Relaxed structures from a DFT study of gaseous Zr(NMe2)2(OH)2; name: bis(dimethylamido)dihydroxozirconium

They can include metastable forms and fragments. An ion may have rearranged or come apart. Learned potentials proposed many of the starting structures.

The neutral form of Zr(NMe2)2(OH)2 (4 C, 14 H, 2 N, 2 O and 1 Zr atoms, singlet), relaxed in ωB97X-D3(BJ):
23
pbc="F F F"
Zr -0.353 1.033 -0.155
C -0.625 -2.073 -0.794
N -0.877 -0.687 -1.119
C -1.622 -0.511 -2.349
H -1.566 -2.642 -0.655
H -0.048 -2.585 -1.591
H -0.048 -2.147 0.141
H -1.087 -0.931 -3.224
H -1.782 0.563 -2.558
H -2.622 -0.987 -2.304
C 0.808 0.54 2.766
N 0.909 0.462 1.326
C 2.175 -0.069 0.854
H 1.601 1.181 3.2
H -0.166 0.964 3.055
H 0.898 -0.46 3.236
H 2.198 -0.092 -0.252
H 2.343 -1.107 1.202
H 3.035 0.544 1.186
O -1.897 1.881 0.678
H -2.819 2.11 0.784
O 0.519 2.186 -1.469
H 1.026 2.829 -1.958

The cation of Zr(NMe2)2(OH)2 (4 C, 14 H, 2 N, 2 O and 1 Zr atoms, charge +1, doublet), relaxed in ωB97X-D3(BJ):
23
pbc="F F F"
Zr -0.458 1.323 0.034
C -1.953 -1.506 -0.303
N -1.089 -0.549 -0.951
C -0.556 -0.957 -2.228
H -2.81 -1.742 -0.96
H -1.403 -2.449 -0.133
H -2.323 -1.116 0.654
H 0.013 -1.897 -2.113
H 0.095 -0.178 -2.647
H -1.384 -1.159 -2.932
C 1.016 -0.163 2.254
N 1.095 0.436 0.926
C 2.425 0.364 0.331
H 1.718 0.328 2.949
H -0.001 -0.061 2.665
H 1.271 -1.237 2.213
H 2.434 0.848 -0.658
H 2.742 -0.687 0.21
H 3.168 0.873 0.969
O -1.842 1.716 1.297
H -2.527 2.154 1.807
O 0.124 2.456 -1.396
H 0.244 3.203 -1.986

The anion of Zr(NMe2)2(OH)2 (4 C, 14 H, 2 N, 2 O and 1 Zr atoms, charge -1, doublet), relaxed in ωB97X-D3(BJ):
23
pbc="F F F"
Zr -0.611 1.131 -0.048
C -0.697 -1.952 -0.755
N -0.664 -0.612 -1.284
C -0.928 -0.612 -2.702
H -1.681 -2.453 -0.915
H 0.069 -2.611 -1.23
H -0.499 -1.944 0.329
H -0.17 -1.202 -3.27
H -0.92 0.418 -3.09
H -1.919 -1.061 -2.951
C 0.928 0.618 2.699
N 0.826 0.299 1.297
C 1.973 -0.454 0.856
H 1.848 1.205 2.937
H 0.059 1.214 3.019
H 0.974 -0.297 3.335
H 1.891 -0.69 -0.218
H 2.077 -1.421 1.404
H 2.932 0.095 1.009
O -1.514 2.216 1.431
H -2.421 2.457 1.616
O -0.923 2.385 -1.631
H -0.631 3.272 -1.839
